Relaxed structures from a DFT study of gaseous P(SH)3; name: tris(sulfanyl)phosphine

They can include metastable forms and fragments. An ion may have rearranged or come apart. Learned potentials proposed many of the starting structures.

The neutral form of P(SH)3 (3 H, 1 P and 3 S atoms, singlet), relaxed in ωB97X-D3(BJ):
7
pbc="F F F"
P -0.397 -0.111 0.294
S -0.565 -0.331 -1.797
H -1.335 -1.427 -1.724
S 0.396 1.844 0.322
H -0.8 2.437 0.459
S 1.411 -1.165 0.556
H 1.29 -1.247 1.89

The cation of P(SH)3 (3 H, 1 P and 3 S atoms, charge +1, doublet), relaxed in ωB97X-D3(BJ):
7
pbc="F F F"
P -0.023 0.179 0.167
S 0.225 -1.604 1.118
H 1.218 -1.138 1.9
S 1.596 0.554 -1.01
H 1.212 1.819 -1.271
S -1.702 0.11 -0.984
H -2.526 0.082 0.081

The anion of P(SH)3 (3 H, 1 P and 3 S atoms, charge -1, doublet), relaxed in ωB97X-D3(BJ):
7
pbc="F F F"
P -1.855 -0.005 -0.023
S -0.506 -1.127 1.273
H -0.959 -0.597 2.42
S 2.016 1.09 -0.772
H 1.61 0.513 0.368
S -1.224 -0.507 -1.845
H 0.917 0.634 -1.421
